Relaxed point defects in KRbSnPbBr2Cl4 (P-1)

Each is one defect in a periodic cell, named by the atoms that it adds and removes. Nearby atoms may have rearranged, and its site needn't be the most stable one. Unless it was free, the lattice is the bulk crystal's, which may come from another functional.

S in place of one Cl atom (Br12Cl23K6Pb6Rb6SSn6, charge +1), loosely relaxed in HSE06:
60
Lattice="7.4361 7.9085 -0.001 -0.1517 -0.0053 11.3047 14.5084 -7.9091 -0.0024" pbc="T T T"
Sn 18.321 -0.033 0.004
Pb 14.636 -3.938 0.065
Cl 12.333 2.359 0.524
Cl 12.376 -5.586 0.56
Cl 13.269 -1.622 0.712
Cl 5.708 -1.327 0.662
S 4.872 2.206 0.746
Cl 5.924 6.283 0.657
Br 2.763 -0.127 2.6
K 13.956 -7.392 2.821
Br 7.848 -4.193 2.793
Rb 11.176 -3.442 2.785
Br 10.159 -0.124 2.766
Br 17.45 -0.059 2.78
K 14.175 0.58 2.842
Br 7.959 3.673 2.79
Rb 11.298 4.474 2.808
Br 15.254 -4.339 2.912
Rb 18.474 -3.337 2.952
K 6.936 0.551 2.98
Cl 13.218 -1.603 4.928
Cl 5.81 -1.555 4.962
Cl 12.379 2.365 5.036
Cl 6.022 6.356 5.022
Cl 12.236 -5.529 5.074
Cl 5.05 2.394 5.171
Pb 3.553 0.005 5.554
Pb 10.939 -0.04 5.634
Pb 18.204 0.013 5.644
Sn 7.343 3.949 5.624
Sn 14.616 3.922 5.626
Sn 14.486 -3.966 5.671
Cl 9.469 -2.427 6.217
Cl 16.75 -2.399 6.173
Cl 8.624 1.538 6.268
Cl 15.908 1.566 6.339
Cl 9.609 5.552 6.26
Cl 15.856 -6.374 6.405
K 7.774 -0.642 8.372
K 14.953 -0.586 8.445
Rb 3.329 3.466 8.439
Br 6.693 4.181 8.441
Br 13.806 4.28 8.394
K 7.686 7.324 8.428
Rb 10.532 -4.552 8.484
Br 13.844 -3.726 8.519
Br 18.974 0.033 8.511
Br 11.687 0.079 8.498
Rb 10.54 3.365 8.546
Br 4.498 0.18 8.739
Cl 1.547 1.355 10.642
Cl 8.581 1.45 10.594
Cl 15.84 1.609 10.571
Cl 9.404 -2.401 10.703
Cl 16.755 -2.336 10.711
Cl 9.849 6.048 10.82
Pb 14.515 3.893 11.222
Sn 10.846 -0.071 11.284
Sn 3.688 0.18 11.292
Pb 6.908 3.584 11.29

S in place of one Cl atom (Br12Cl23K6Pb6Rb6SSn6, atomic moments summing to 0.8 μB), relaxed in HSE06:
60
Lattice="7.4361 7.9085 -0.001 -0.1517 -0.0053 11.3047 14.5084 -7.9091 -0.0024" pbc="T T T"
Pb 14.613 -3.972 0.024
Sn 18.308 -0.029 -0.002
Sn 3.82 0.188 0.022
Pb 7.208 3.736 0.005
S 4.979 2.313 0.543
Cl 12.358 2.347 0.541
Cl 12.325 -5.574 0.597
Cl 5.839 -1.454 0.634
Cl 13.233 -1.59 0.72
Cl 5.938 6.317 0.694
Br 2.865 -0.039 2.728
Rb 11.298 4.569 2.71
K 14.07 -7.398 2.799
Br 7.917 -4.236 2.802
Rb 11.216 -3.408 2.811
Br 10.085 -0.14 2.769
Br 17.41 -0.12 2.786
K 6.816 0.59 2.844
K 14.165 0.571 2.826
Br 15.246 -4.296 2.883
Rb 18.516 -3.41 2.855
Br 8.035 3.641 2.856
Cl 5.862 -1.568 4.931
Cl 13.204 -1.585 4.946
Cl 12.38 2.383 4.942
Cl 6.006 6.343 4.942
Cl 12.245 -5.547 5.061
Cl 5.069 2.384 5.133
Pb 10.917 0.005 5.635
Pb 18.227 -0.027 5.648
Sn 7.339 3.944 5.642
Sn 14.607 3.936 5.611
Sn 14.507 -3.981 5.677
Pb 3.586 -0.007 5.656
Cl 9.445 -2.389 6.237
Cl 16.767 -2.428 6.266
Cl 15.92 1.546 6.329
Cl 9.602 5.519 6.27
Cl 15.829 -6.367 6.415
Cl 8.65 1.574 6.364
K 7.658 -0.617 8.399
K 14.941 -0.587 8.441
Br 6.65 4.212 8.444
Br 13.821 4.233 8.399
Rb 10.487 -4.576 8.453
Br 13.76 -3.686 8.48
Br 11.705 0.142 8.5
Br 19.049 0.06 8.514
K 7.812 7.286 8.547
Br 4.372 0.054 8.582
Rb 3.36 3.375 8.551
Rb 10.512 3.446 8.668
Cl 8.583 1.431 10.598
Cl 15.875 1.568 10.559
Cl 9.419 -2.407 10.67
Cl 16.714 -2.32 10.68
Cl 1.386 1.464 10.653
Cl 9.628 5.806 10.878
Pb 14.525 3.928 11.242
Sn 10.827 -0.054 11.287

S in place of one Cl atom (Br12Cl23K6Pb6Rb6SSn6, charge -1), relaxed in HSE06:
60
Lattice="7.4361 7.9085 -0.001 -0.1517 -0.0053 11.3047 14.5084 -7.9091 -0.0024" pbc="T T T"
Pb 14.555 -3.95 0.007
Sn 10.967 -0.002 0.001
Sn 3.809 0.245 0.046
S 4.968 2.374 0.518
Cl 12.245 -5.525 0.621
Cl 12.416 2.327 0.597
Cl 6.029 -1.512 0.689
Cl 20.476 -1.519 0.69
Cl 13.204 -1.506 0.782
Rb 11.238 4.651 2.569
K 14.061 -7.344 2.789
Br 8 -4.272 2.839
Rb 18.521 -3.418 2.773
Rb 11.254 -3.347 2.847
Br 10.041 -0.123 2.786
Br 17.393 -0.139 2.799
Br 2.763 -0.013 2.841
K 6.749 0.652 2.79
Br 8.037 3.644 2.833
Br 15.214 -4.236 2.883
K 14.163 0.598 2.872
Cl 5.863 -1.581 4.879
Cl 12.334 2.446 4.918
Cl 5.983 6.342 4.88
Cl 13.203 -1.548 4.988
Cl 12.239 -5.554 5.057
Cl 5.044 2.411 5.078
Sn 7.148 -3.935 5.598
Pb 10.898 0.038 5.637
Sn 7.316 3.958 5.62
Sn 14.513 -3.994 5.705
Pb 3.578 0.009 5.662
Pb 18.23 -0.044 5.659
Cl 9.438 -2.367 6.241
Cl 16.762 -2.437 6.336
Cl 15.914 1.531 6.302
Cl 9.581 5.512 6.252
Cl 8.618 1.552 6.38
Cl 15.791 -6.349 6.463
Rb 10.422 -4.591 8.448
K 7.616 -0.613 8.45
K 14.948 -0.585 8.428
Br 13.863 4.218 8.42
Br 6.548 4.254 8.381
Br 13.668 -3.628 8.464
Br 4.415 0.068 8.492
Br 11.726 0.14 8.5
Br 19.104 0.097 8.515
Rb 3.341 3.324 8.641
Rb 10.544 3.399 8.565
K 7.942 7.207 8.658
Cl 15.894 1.528 10.528
Cl 15.704 -6.323 10.621
Cl 8.592 1.438 10.557
Cl 9.467 -2.412 10.678
Cl 16.679 -2.301 10.672
Cl 9.517 5.371 10.789
Pb 7.118 -3.941 11.292
Sn 18.155 -0.019 11.293
Pb 7.077 3.789 11.273
